Relaxed structures from a DFT study of these cases:
- bis(ethylcyclopentadienyl)ruthenium adsorbed on a full inhibitor layer of 3-hexyne (bound by hexyne + H* → C6H11*; 2.5 per nm²) on amorphous HfO2 with 6.7 OH per nm²
- the reaction O-H* + Ru(EtCp)2 → O-Ru(EtCp)* + EtCpH (Ru(EtCp)2 = bis(ethylcyclopentadienyl)ruthenium) at a full inhibitor layer of 3-hexyne (bound by hexyne + H* → C6H11*; 2.5 per nm²) on amorphous HfO2 with 6.7 OH per nm²
- the reaction O-[C6H11]* + Ru(EtCp)2 → O-Ru(EtCp)* + [C6H11]EtCp (Ru(EtCp)2 = bis(ethylcyclopentadienyl)ruthenium) at a full inhibitor layer of 3-hexyne (bound by hexyne + H* → C6H11*; 2.5 per nm²) on amorphous HfO2 with 6.7 OH per nm²
- bis(ethylcyclopentadienyl)ruthenium adsorbed on a full inhibitor layer of 3-hexyne (bound by hexyne + H* → C6H11*; 2.5 per nm²), less one molecule per cell, on amorphous HfO2 with 6.7 OH per nm²
- the reaction O-H* + Ru(EtCp)2 → O-Ru(EtCp)* + EtCpH (Ru(EtCp)2 = bis(ethylcyclopentadienyl)ruthenium) at a full inhibitor layer of 3-hexyne (bound by hexyne + H* → C6H11*; 2.5 per nm²), less one molecule per cell, on amorphous HfO2 with 6.7 OH per nm²
- the reaction O-[C6H11]* + Ru(EtCp)2 → O-Ru(EtCp)* + [C6H11]EtCp (Ru(EtCp)2 = bis(ethylcyclopentadienyl)ruthenium) at a full inhibitor layer of 3-hexyne (bound by hexyne + H* → C6H11*; 2.5 per nm²), less one molecule per cell, on amorphous HfO2 with 6.7 OH per nm²

They can include metastable forms and reference structures, such as a clean host or a free molecule. Learned potentials proposed many of the starting structures, and made any amorphous part.

A slab (C19H42Hf28O63Ru), relaxed in r2SCAN+rVV10 with the first 49 atoms held:
153
Lattice="11.0452 0 0 -0.3012 10.8186 0 0 0 35" pbc="T T F"
H 3.936 6.808 6
O 4.147 7.473 6.655
H 0.503 1.544 7.021
H 2.618 3.776 7.005
O 1.034 0.885 7.479
O 1.971 3.436 7.627
H 6.892 8.544 7.691
O 1.544 9.102 7.869
O 9.528 8.735 8.066
Hf 3.057 7.979 8.209
H 4.377 10.627 8.22
O 2.018 6.307 8.3
O 4.565 9.685 8.311
O 6.901 8.257 8.61
Hf -0.088 9.996 8.559
O 10.165 4.413 8.75
Hf 2.333 1.742 8.914
O 4.261 1.958 8.916
Hf 1.026 4.792 8.981
H 6.879 6.044 8.958
O 9.872 0.572 9.287
O 6.962 5.309 9.578
O 7.571 2.533 9.751
Hf 8.725 8.243 9.782
O 1.72 0.124 9.932
Hf 5.617 9.168 10.042
O 1.548 3.061 10.13
Hf 8.717 4.309 10.109
O 3.958 7.954 10.117
Hf 5.618 2.347 10.356
O 9.403 6.454 10.389
O 10.53 9.066 10.431
O 5.564 0.263 10.567
Hf 8.797 1.012 10.78
O 7.66 9.826 10.836
O 0.983 5.385 10.872
O 5.046 4.194 10.951
O 6.887 7.56 10.973
O 9.74 2.813 11.216
Hf 6.206 5.764 11.69
O 1.466 8.172 11.661
Hf 0.733 10.249 11.7
Hf -0.152 6.857 11.828
Hf 0.517 3.438 11.92
O 7.726 4.499 11.956
O 4.279 2.079 12.061
O 6.846 1.814 12.203
Hf 3.387 7.977 12.179
O 5.192 9.052 12.168
O 9.966 0.183 12.264
O 0.997 1.496 12.355
O 4.179 6.131 12.362
Hf 5.174 0.309 12.647
O 10.282 5.04 12.603
O 2.782 10.201 12.573
Hf 4.039 3.938 12.82
O 9.406 8.112 12.811
Hf 7.38 8.685 12.756
O 2.061 4.048 13.151
O 6.783 6.876 13.477
O 6.719 10.464 13.477
Hf 7.463 3.168 13.586
O 5.797 4.346 13.626
O 0.439 9.908 13.733
O 0.402 6.863 13.91
Hf 10.771 1.065 13.994
O -0.051 3.154 14.211
O 2.995 8.104 14.227
O 8.848 1.769 14.312
O 4.5 0.024 14.56
Hf 10.253 5.152 14.591
O 3.833 2.735 14.686
Hf 10.147 8.618 14.755
Hf 2.257 10.098 14.75
O 6.473 1.901 14.934
O 8.293 4.717 14.863
O 7.897 8.753 14.893
H 5.686 5.02 15.019
Hf 7.863 0.184 15.148
O 1.543 1.21 15.071
Hf 1.879 3.322 15.089
O 3.174 5.139 15.242
Hf 7.482 6.687 15.404
Hf 1.927 6.83 15.359
O 9.588 10.531 15.395
O 9.52 6.844 15.609
Hf 4.793 1.505 15.928
O 0.764 5.016 15.856
O 5.801 5.503 15.909
O 0.973 8.62 15.873
O 3.343 0.037 16.692
O 6.528 0.228 16.743
Hf 4.156 4.926 17.008
O 3.2 6.901 17.013
O 2.774 3.191 17.115
H 6.31 3.322 17.127
O 5.369 3.143 17.231
O 7.137 7.335 17.248
H 2.61 0.316 17.255
H 0.334 2.714 17.26
H 6.137 10.256 17.32
H 5.002 8.623 17.671
H -0.198 10.486 17.781
H 3.097 7.284 17.893
C 0.858 2.305 18.124
H 0.168 5.335 18.095
C 2.173 2.557 18.195
C 6.9 8.081 18.32
C 5.738 8.757 18.464
H 0.949 7.872 18.597
H 10.006 1.664 18.809
H 8.956 8.234 18.775
C -0.037 10.772 18.823
H 3.698 1.252 18.91
C 0.012 1.451 19.026
O 4.014 5.31 18.953
C 0.418 5.74 19.066
H 0.994 10.514 19.086
H 3.193 9.47 19.181
C 3.169 2.154 19.251
H 3.93 2.935 19.273
H 8.251 5.888 19.257
C 0.857 7.08 19.33
C 8.023 8.042 19.317
H 5.382 10.661 19.411
H 10.347 10.169 19.451
C 5.305 9.586 19.638
Ru 2.38 5.705 19.817
C 8.111 6.676 20
C 3.861 9.279 20.027
H 0.158 1.704 20.077
H 7.909 8.832 20.061
C 0.417 5.038 20.313
H 3.752 8.225 20.301
H 0.167 3.995 20.442
H 5.959 9.415 20.496
H 7.193 6.46 20.551
C 2.674 1.937 20.675
H 8.955 6.638 20.691
C 1.128 7.179 20.734
H 2.036 1.061 20.782
H 3.527 9.895 20.866
H 2.129 2.816 21.029
H 1.521 8.053 21.232
H 3.535 1.797 21.33
C 0.853 5.92 21.347
C 1.013 5.567 22.79
H 1.202 4.492 22.866
H 3.075 6.195 22.987
H 0.058 5.743 23.302
C 2.12 6.341 23.496
H 1.909 7.411 23.512
H 2.227 6.01 24.53

A molecule (C13H20), relaxed in r2SCAN+rVV10:
33
C13H20
H 1.125 2.058 -0.682
C 1.888 -1.872 0.661
C 0.656 -1.34 -0.074
C 0.545 0.165 -0.032
C 1.268 0.984 -0.802
C 2.296 0.59 -1.813
C 3.687 1.118 -1.455
H 2.808 -1.492 0.214
H 1.92 -2.963 0.628
H 1.874 -1.567 1.708
H -0.242 -1.77 0.376
H 0.679 -1.683 -1.112
H 2.331 -0.496 -1.926
H 2.011 0.995 -2.792
H 3.678 2.205 -1.36
H 4.42 0.853 -2.218
H 4.023 0.708 -0.5
C -0.467 0.719 0.947
C -1.889 0.307 0.622
C -2.502 0.564 -0.71
C -3.93 0.06 -0.851
C -2.418 -0.301 1.703
C -1.431 -0.342 2.777
C -0.292 0.24 2.363
H -0.403 1.816 0.924
H -2.465 1.641 -0.919
H -1.866 0.112 -1.482
H -4.322 0.272 -1.846
H -4.589 0.535 -0.121
H -3.981 -1.019 -0.692
H -3.422 -0.699 1.781
H -1.61 -0.768 3.756
H 0.62 0.373 2.927

A slab (C26H52Hf28O63Ru), relaxed in r2SCAN+rVV10 with the first 49 atoms held:
170
Lattice="11.0452 0 0 -0.3012 10.8186 0 0 0 35" pbc="T T F"
H 3.936 6.808 6
O 4.147 7.473 6.655
H 0.503 1.544 7.021
H 2.618 3.776 7.005
O 1.034 0.885 7.479
O 1.971 3.436 7.627
H 6.892 8.544 7.691
O 1.544 9.102 7.869
O 9.528 8.735 8.066
Hf 3.057 7.979 8.209
H 4.377 10.627 8.22
O 2.018 6.307 8.3
O 4.565 9.685 8.311
O 6.901 8.257 8.61
Hf -0.088 9.996 8.559
O 10.165 4.413 8.75
Hf 2.333 1.742 8.914
O 4.261 1.958 8.916
Hf 1.026 4.792 8.981
H 6.879 6.044 8.958
O 9.872 0.572 9.287
O 6.962 5.309 9.578
O 7.571 2.533 9.751
Hf 8.725 8.243 9.782
O 1.72 0.124 9.932
Hf 5.617 9.168 10.042
O 1.548 3.061 10.13
Hf 8.717 4.309 10.109
O 3.958 7.954 10.117
Hf 5.618 2.347 10.356
O 9.403 6.454 10.389
O 10.53 9.066 10.431
O 5.564 0.263 10.567
Hf 8.797 1.012 10.78
O 7.66 9.826 10.836
O 0.983 5.385 10.872
O 5.046 4.194 10.951
O 6.887 7.56 10.973
O 9.74 2.813 11.216
Hf 6.206 5.764 11.69
O 1.466 8.172 11.661
Hf 0.733 10.249 11.7
Hf -0.152 6.857 11.828
Hf 0.517 3.438 11.92
O 7.726 4.499 11.956
O 4.279 2.079 12.061
O 6.846 1.814 12.203
Hf 3.387 7.977 12.179
O 5.192 9.052 12.168
O 9.947 0.167 12.27
O 0.977 1.477 12.34
O 4.172 6.117 12.328
O 2.789 10.181 12.55
Hf 5.157 0.3 12.639
O 10.293 5.04 12.593
Hf 4.025 4 12.775
O 9.412 8.095 12.802
Hf 7.386 8.695 12.751
O 2.081 3.886 13.147
O 6.759 6.879 13.467
O 6.694 10.458 13.496
Hf 7.48 3.131 13.596
O 5.787 4.281 13.58
O 0.446 9.905 13.732
O 0.413 6.865 13.918
Hf 10.781 1.062 13.988
O -0.076 3.155 14.217
O 8.858 1.736 14.29
O 3.021 8.109 14.252
O 4.448 0.08 14.539
Hf 10.239 5.152 14.577
O 8.285 4.708 14.813
H 5.747 4.948 14.842
Hf 10.159 8.597 14.755
Hf 2.241 10.081 14.77
O 7.929 8.756 14.854
O 6.522 1.887 15.007
O 3.193 5.211 14.993
O 1.556 1.226 15.072
Hf 1.852 3.326 15.138
Hf 7.904 0.147 15.152
O 3.896 2.878 15.196
Hf 7.456 6.658 15.378
Hf 1.942 6.795 15.388
O 9.619 10.52 15.396
O 9.493 6.831 15.603
O 0.757 5.048 15.82
O 5.833 5.372 15.777
O 1.001 8.624 15.866
Hf 4.911 1.346 16.044
O 3.077 10.761 16.716
O 6.589 0.093 16.768
Hf 4.204 4.642 16.764
O 6.963 7.443 17.116
O 2.363 3.567 17.208
O 3.011 6.412 17.203
H 9.2 2.804 17.263
H 6.111 10.093 17.306
H 7.202 4.183 17.387
H 4.669 8.505 17.388
H 2.781 0.12 17.455
H 0.262 0.331 17.587
O 4.987 2.773 17.557
H 1.685 4.119 17.614
H 9.919 4.383 17.594
H 3.304 6.926 17.963
C 9.586 3.45 18.06
H 5.721 2.948 18.181
C 6.551 8.085 18.19
C 5.321 8.65 18.248
H 9.443 7.988 18.266
H 10.457 2.956 18.5
C 7.253 4.27 18.47
O 5.107 5.276 18.491
H 1.608 9.232 18.507
C -0.081 10.694 18.567
H 8.707 6.454 18.729
C 8.875 7.482 19.049
H 3.173 2.395 19.083
C 8.506 3.732 19.103
C 6.219 4.87 19.113
C 0.798 9.684 19.061
H 4.121 10.187 19.078
C 7.553 8.182 19.322
C 4.757 9.369 19.434
H 9.494 0.861 19.52
H 7.735 9.242 19.534
C 10.301 0.145 19.587
H 8.295 2.807 19.659
H 8.904 4.428 19.849
H 3.114 7.985 19.811
H 9.492 7.476 19.948
C 2.748 2.152 20.044
H 5.56 9.833 20.018
H 0.981 3.522 20.163
H 7.09 7.776 20.228
Ru 1.232 0.618 20.373
C 3.921 8.48 20.36
C 0.379 9.337 20.381
C 1.587 2.753 20.62
C 6.211 5.078 20.601
C 10.273 10.123 20.715
H 4.127 0.585 20.847
H 5.765 6.055 20.796
H 4.532 7.696 20.81
C 3.249 1.197 20.977
H 4.371 3.993 20.981
H 7.236 5.1 20.981
H 0.845 8.598 21.014
H 5.823 3.011 21.155
H 3.452 9.063 21.156
C 5.403 4.004 21.33
H 9.688 2.518 21.526
H 10.348 4.125 21.812
H 8.576 9.389 21.756
C 1.359 2.168 21.91
C 9.446 10.027 21.959
C 2.395 1.203 22.119
H 9.344 0.199 22.194
C 10.111 3.172 22.29
H 5.395 4.181 22.408
C 0.306 2.542 22.907
H 2.508 0.589 23.001
H 9.347 3.363 23.045
H 10.507 8.437 22.99
C 10.198 9.47 23.161
H 0.052 10.056 23.36
H 0.028 1.649 23.476
H 0.743 3.238 23.633
H 9.572 9.482 24.055

A slab (C26H52Hf28O63Ru), relaxed in r2SCAN+rVV10 with the first 49 atoms held:
170
Lattice="11.0452 0 0 -0.3012 10.8186 0 0 0 35" pbc="T T F"
H 3.936 6.808 6
O 4.147 7.473 6.655
H 0.503 1.544 7.021
H 2.618 3.776 7.005
O 1.034 0.885 7.479
O 1.971 3.436 7.627
H 6.892 8.544 7.691
O 1.544 9.102 7.869
O 9.528 8.735 8.066
Hf 3.057 7.979 8.209
H 4.377 10.627 8.22
O 2.018 6.307 8.3
O 4.565 9.685 8.311
O 6.901 8.257 8.61
Hf -0.088 9.996 8.559
O 10.165 4.413 8.75
Hf 2.333 1.742 8.914
O 4.261 1.958 8.916
Hf 1.026 4.792 8.981
H 6.879 6.044 8.958
O 9.872 0.572 9.287
O 6.962 5.309 9.578
O 7.571 2.533 9.751
Hf 8.725 8.243 9.782
O 1.72 0.124 9.932
Hf 5.617 9.168 10.042
O 1.548 3.061 10.13
Hf 8.717 4.309 10.109
O 3.958 7.954 10.117
Hf 5.618 2.347 10.356
O 9.403 6.454 10.389
O 10.53 9.066 10.431
O 5.564 0.263 10.567
Hf 8.797 1.012 10.78
O 7.66 9.826 10.836
O 0.983 5.385 10.872
O 5.046 4.194 10.951
O 6.887 7.56 10.973
O 9.74 2.813 11.216
Hf 6.206 5.764 11.69
O 1.466 8.172 11.661
Hf 0.733 10.249 11.7
Hf -0.152 6.857 11.828
Hf 0.517 3.438 11.92
O 7.726 4.499 11.956
O 4.279 2.079 12.061
O 6.846 1.814 12.203
Hf 3.387 7.977 12.179
O 5.192 9.052 12.168
O 9.951 0.164 12.269
O 0.978 1.477 12.342
O 4.173 6.116 12.328
O 2.791 10.176 12.547
Hf 5.154 0.298 12.638
O 10.298 5.042 12.6
Hf 7.39 8.705 12.746
Hf 4.023 3.999 12.769
O 9.418 8.091 12.795
O 2.081 3.881 13.148
O 6.756 6.89 13.463
O 6.687 10.459 13.504
Hf 7.481 3.127 13.597
O 5.784 4.275 13.576
O 0.452 9.905 13.736
O 0.406 6.868 13.93
Hf 10.785 1.063 13.993
O -0.078 3.158 14.223
O 8.858 1.73 14.275
O 3.013 8.108 14.255
O 4.433 0.106 14.53
Hf 10.232 5.159 14.585
O 8.276 4.714 14.808
H 5.735 4.955 14.822
Hf 10.159 8.601 14.754
O 7.957 8.772 14.826
Hf 2.243 10.081 14.78
O 6.537 1.882 15.025
O 3.178 5.211 14.996
O 1.564 1.231 15.077
Hf 1.85 3.332 15.143
Hf 7.91 0.142 15.158
O 3.898 2.887 15.212
Hf 7.436 6.676 15.372
Hf 1.934 6.797 15.398
O 9.629 10.529 15.399
O 9.475 6.839 15.62
O 0.741 5.046 15.836
O 5.812 5.391 15.753
O 1.003 8.626 15.882
Hf 4.914 1.347 16.048
O 3.12 10.738 16.724
O 6.568 0.057 16.765
H 9.169 3.184 16.756
Hf 4.21 4.637 16.758
O 6.807 7.602 16.989
O 2.366 3.566 17.212
H 7.156 4.277 17.215
O 2.998 6.385 17.216
H 6.096 10.093 17.334
H 2.893 0.059 17.52
O 5.038 2.784 17.545
H 1.695 4.129 17.617
H 4.544 8.448 17.639
H 9.064 8.749 17.577
C 9.322 2.982 17.821
H 0.627 0.831 17.881
H 8.808 2.042 18.049
H 10.391 2.83 17.989
H 3.255 6.885 17.998
H 5.773 2.962 18.16
C 6.501 8.068 18.195
C 7.351 4.437 18.271
H 9.406 5.014 18.497
O 5.142 5.248 18.486
C 5.254 8.51 18.464
H 1.625 9.393 18.546
H 8.414 10.083 18.542
C 8.763 9.048 18.582
C 8.767 4.133 18.665
C 0.61 0.357 18.853
C 6.344 4.972 19.011
C 7.683 8.114 19.116
H 8.092 7.101 19.184
H 9.649 9.02 19.212
C 1.016 9.988 19.211
H 3.172 3.126 19.272
H 4.765 1.032 19.68
H 0.541 3.902 19.685
H 8.859 3.895 19.729
H 2.825 7.807 19.715
H 4.157 9.858 19.699
H 1.875 5.064 19.803
C 4.699 8.915 19.791
C 10.89 0.764 19.989
H 10.236 1.622 20.046
H 7.387 8.416 20.122
C 3.21 2.549 20.179
C 1.037 4.617 20.346
C 4.044 1.414 20.387
H 4.156 6.896 20.43
C 3.71 7.887 20.355
Ru 1.945 0.81 20.531
C 6.484 5.325 20.466
H 5.501 9.082 20.516
H 0.33 5.416 20.575
H 6.266 6.393 20.561
C 0.686 9.666 20.564
H 7.521 5.19 20.779
H 4.51 4.691 21.09
H 1.053 8.817 21.116
C -0.233 10.65 21.052
H 5.75 3.475 21.349
H 3.351 8.197 21.339
C 2.438 2.771 21.36
C 5.549 4.547 21.386
C 1.517 3.924 21.615
C 3.787 0.908 21.698
H 4.261 0.055 22.158
H 0.662 3.581 22.205
H 2.046 4.654 22.243
C 2.797 1.748 22.297
H 9.127 10.219 22.26
H 5.66 4.881 22.42
C 10.124 10.661 22.381
H 10.26 0.881 22.684
H -0.091 8.848 23.241
H 2.391 1.643 23.293
C -0.171 9.911 23.474
H 0.842 10.305 23.585
H 10.361 10.001 24.432

A slab (C26H52Hf28O63Ru), relaxed in r2SCAN+rVV10 with the first 49 atoms held:
170
Lattice="11.0452 0 0 -0.3012 10.8186 0 0 0 35" pbc="T T F"
H 3.936 6.808 6
O 4.147 7.473 6.655
H 0.503 1.544 7.021
H 2.618 3.776 7.005
O 1.034 0.885 7.479
O 1.971 3.436 7.627
H 6.892 8.544 7.691
O 1.544 9.102 7.869
O 9.528 8.735 8.066
Hf 3.057 7.979 8.209
H 4.377 10.627 8.22
O 2.018 6.307 8.3
O 4.565 9.685 8.311
O 6.901 8.257 8.61
Hf -0.088 9.996 8.559
O 10.165 4.413 8.75
Hf 2.333 1.742 8.914
O 4.261 1.958 8.916
Hf 1.026 4.792 8.981
H 6.879 6.044 8.958
O 9.872 0.572 9.287
O 6.962 5.309 9.578
O 7.571 2.533 9.751
Hf 8.725 8.243 9.782
O 1.72 0.124 9.932
Hf 5.617 9.168 10.042
O 1.548 3.061 10.13
Hf 8.717 4.309 10.109
O 3.958 7.954 10.117
Hf 5.618 2.347 10.356
O 9.403 6.454 10.389
O 10.53 9.066 10.431
O 5.564 0.263 10.567
Hf 8.797 1.012 10.78
O 7.66 9.826 10.836
O 0.983 5.385 10.872
O 5.046 4.194 10.951
O 6.887 7.56 10.973
O 9.74 2.813 11.216
Hf 6.206 5.764 11.69
O 1.466 8.172 11.661
Hf 0.733 10.249 11.7
Hf -0.152 6.857 11.828
Hf 0.517 3.438 11.92
O 7.726 4.499 11.956
O 4.279 2.079 12.061
O 6.846 1.814 12.203
Hf 3.387 7.977 12.179
O 5.192 9.052 12.168
O 9.954 0.165 12.267
O 0.981 1.477 12.34
O 4.173 6.117 12.328
Hf 5.153 0.3 12.64
O 10.294 5.04 12.594
O 2.792 10.182 12.552
Hf 7.382 8.694 12.75
Hf 4.028 3.998 12.774
O 9.41 8.096 12.798
O 2.084 3.892 13.147
O 6.749 6.882 13.466
O 6.692 10.457 13.491
Hf 7.481 3.127 13.596
O 5.788 4.274 13.585
O 0.452 9.904 13.734
O 0.403 6.869 13.921
Hf 10.785 1.061 13.988
O -0.073 3.153 14.213
O 8.861 1.732 14.279
O 3.011 8.115 14.25
O 4.442 0.106 14.541
Hf 10.236 5.149 14.578
O 8.286 4.7 14.819
Hf 10.156 8.599 14.75
Hf 2.247 10.088 14.778
H 5.76 4.914 14.869
O 7.932 8.758 14.851
O 6.53 1.878 15.012
O 3.191 5.222 14.999
Hf 7.907 0.143 15.143
O 1.564 1.226 15.07
Hf 1.857 3.321 15.135
O 3.898 2.879 15.198
Hf 7.445 6.652 15.375
Hf 1.932 6.802 15.383
O 9.623 10.523 15.395
O 9.478 6.831 15.601
O 0.747 5.042 15.825
O 5.846 5.347 15.797
O 0.992 8.627 15.879
Hf 4.919 1.36 16.057
O 6.584 0.065 16.748
O 3.104 10.759 16.733
Hf 4.189 4.669 16.773
O 6.875 7.451 17.1
O 2.361 3.57 17.203
O 2.97 6.429 17.191
H 6.226 10.128 17.378
H 2.829 0.106 17.49
H 1.669 4.148 17.547
H 9.002 8.886 17.456
O 5.024 2.819 17.552
H 7.153 4.28 17.65
H 9.083 2.798 17.798
H 9.783 4.413 17.869
H 3.164 6.885 18.015
H 10.533 0.995 18.066
C 7.123 8.231 18.15
H 0.972 9.837 18.129
H 5.701 3.004 18.234
H 9.07 6.405 18.232
C 8.578 8.506 18.394
C 9.46 3.566 18.482
O 4.976 5.374 18.519
H 5.106 8.471 18.601
C 7.131 4.428 18.728
H 10.426 7.424 18.714
C 9.352 7.268 18.831
C 10.762 0.396 18.934
C 6.118 8.74 18.898
H 10.335 3.161 18.995
H 2.443 8.382 18.954
C 0.399 10.183 18.977
H 8.702 9.305 19.119
H 3.63 1.955 19.236
H 7.089 0.67 19.297
C 6.047 5.053 19.251
H 5.358 0.414 19.511
C 8.368 3.985 19.462
H 1.602 3.67 19.595
H 9.144 7.038 19.88
C 6.338 0.235 19.962
C 2.59 8.387 20.037
C 3.016 2.017 20.121
H 8.148 3.142 20.131
H 8.754 4.78 20.109
C 10.125 0.456 20.214
C 6.282 9.552 20.15
C 1.942 2.938 20.309
H 3.153 7.494 20.322
H 3.194 9.268 20.264
C 0.398 9.602 20.288
Ru 1.175 0.909 20.468
H 9.332 1.13 20.503
H 0.696 7.52 20.581
H 7.278 9.403 20.576
C 5.936 5.456 20.693
H 5.8 6.544 20.703
C 1.244 8.456 20.749
H 6.374 0.771 20.914
H 3.831 4.976 20.887
H 5.577 9.175 20.902
C 10.427 10.275 21.045
H 6.872 5.244 21.212
C 3.144 1.251 21.323
C 4.767 4.788 21.414
H 3.869 0.475 21.512
H 4.897 3.705 21.462
H 10.623 3.844 21.47
C 1.393 2.751 21.616
H 1.394 8.53 21.83
H 1.409 5.455 22.099
H 10.173 10.07 22.076
C 2.145 1.704 22.241
C 0.317 3.584 22.234
H 4.667 5.165 22.434
C 0.886 4.864 22.853
H 10.837 3.001 22.995
H 1.973 1.318 23.235
H 0.094 5.482 23.281
H 1.603 4.63 23.643

A slab (C12H34Hf28O63), relaxed in r2SCAN+rVV10 with the first 49 atoms held:
137
Lattice="11.0452 0 0 -0.3012 10.8186 0 0 0 30" pbc="T T F"
H 3.936 6.808 6
O 4.147 7.473 6.655
H 0.503 1.544 7.021
H 2.618 3.776 7.005
O 1.034 0.885 7.479
O 1.971 3.436 7.627
H 6.892 8.544 7.691
O 1.544 9.102 7.87
O 9.528 8.735 8.066
Hf 3.057 7.979 8.209
H 4.377 10.627 8.22
O 2.018 6.307 8.3
O 4.565 9.685 8.312
O 6.901 8.257 8.61
Hf -0.088 9.996 8.559
O 10.165 4.413 8.75
Hf 2.333 1.742 8.914
O 4.261 1.958 8.916
Hf 1.026 4.792 8.981
H 6.879 6.044 8.958
O 9.872 0.572 9.287
O 6.962 5.309 9.578
O 7.571 2.533 9.751
Hf 8.725 8.243 9.782
O 1.72 0.124 9.932
Hf 5.617 9.168 10.042
O 1.548 3.061 10.13
Hf 8.717 4.309 10.109
O 3.958 7.954 10.117
Hf 5.618 2.347 10.356
O 9.403 6.454 10.389
O 10.53 9.066 10.431
O 5.564 0.263 10.567
Hf 8.797 1.012 10.78
O 7.66 9.826 10.836
O 0.983 5.385 10.872
O 5.046 4.194 10.951
O 6.887 7.56 10.973
O 9.74 2.813 11.216
Hf 6.206 5.764 11.69
O 1.466 8.172 11.661
Hf 0.733 10.249 11.7
Hf -0.152 6.857 11.828
Hf 0.517 3.438 11.92
O 7.726 4.499 11.956
O 4.279 2.079 12.061
O 6.846 1.814 12.203
Hf 3.387 7.977 12.179
O 5.192 9.052 12.168
O 9.951 0.167 12.269
O 0.978 1.477 12.34
O 4.173 6.116 12.33
Hf 5.161 0.302 12.639
O 10.293 5.038 12.592
O 2.791 10.179 12.55
Hf 4.025 3.999 12.771
O 9.41 8.094 12.799
Hf 7.384 8.692 12.75
O 2.083 3.886 13.152
O 6.755 6.88 13.466
O 6.694 10.456 13.493
Hf 7.477 3.13 13.6
O 5.782 4.273 13.588
O 0.448 9.905 13.73
O 0.407 6.864 13.916
Hf 10.786 1.063 13.991
O -0.074 3.155 14.22
O 3.013 8.11 14.248
O 8.858 1.734 14.28
O 4.442 0.117 14.533
Hf 10.237 5.149 14.577
O 8.284 4.707 14.819
Hf 10.16 8.599 14.751
Hf 2.252 10.082 14.76
H 5.749 4.945 14.864
O 7.929 8.756 14.854
O 6.527 1.877 15.02
O 3.186 5.214 15.008
Hf 7.906 0.144 15.146
O 1.567 1.227 15.069
Hf 1.854 3.328 15.149
O 3.894 2.879 15.22
Hf 7.455 6.661 15.383
Hf 1.929 6.801 15.387
O 9.62 10.52 15.395
O 9.49 6.833 15.606
O 0.745 5.045 15.828
O 5.835 5.377 15.791
O 0.988 8.623 15.868
Hf 4.916 1.356 16.063
O 3.109 10.707 16.706
O 6.586 0.062 16.76
Hf 4.195 4.655 16.777
O 6.975 7.447 17.133
O 2.363 3.561 17.226
O 2.986 6.434 17.193
H 6.201 10.113 17.369
H 2.497 10.801 17.442
O 5.04 2.813 17.55
H 1.686 4.114 17.632
H 7.241 4.419 17.58
H 9.037 2.664 17.708
H 8.954 9.036 17.666
H 9.816 4.245 17.771
H 3.161 6.903 18.012
H 5.751 3.01 18.194
C 7.068 8.238 18.197
H 9.308 6.636 18.329
C 9.457 3.414 18.386
H 5.014 8.301 18.445
O 5.014 5.345 18.513
C 8.476 8.623 18.564
C 7.187 4.423 18.667
H 10.319 2.969 18.888
C 5.96 8.653 18.851
C 9.298 7.438 19.068
C 6.066 4.936 19.23
H 10.33 7.737 19.257
H 8.472 9.425 19.304
H 4.735 0.07 19.45
H 6.395 0.666 19.413
C 8.403 3.895 19.382
C 5.692 0.051 19.98
H 8.137 3.066 20.049
H 8.851 4.661 20.027
H 8.871 7.043 19.992
C 5.906 9.434 20.13
H 6.885 9.448 20.615
H 3.847 4.236 20.676
C 5.86 5.039 20.713
H 5.242 8.905 20.823
H 5.552 6.066 20.935
H 5.542 0.519 20.955
H 5.09 3.029 21.002
C 4.788 4.06 21.198
H 6.801 4.858 21.237
H 4.61 4.163 22.271
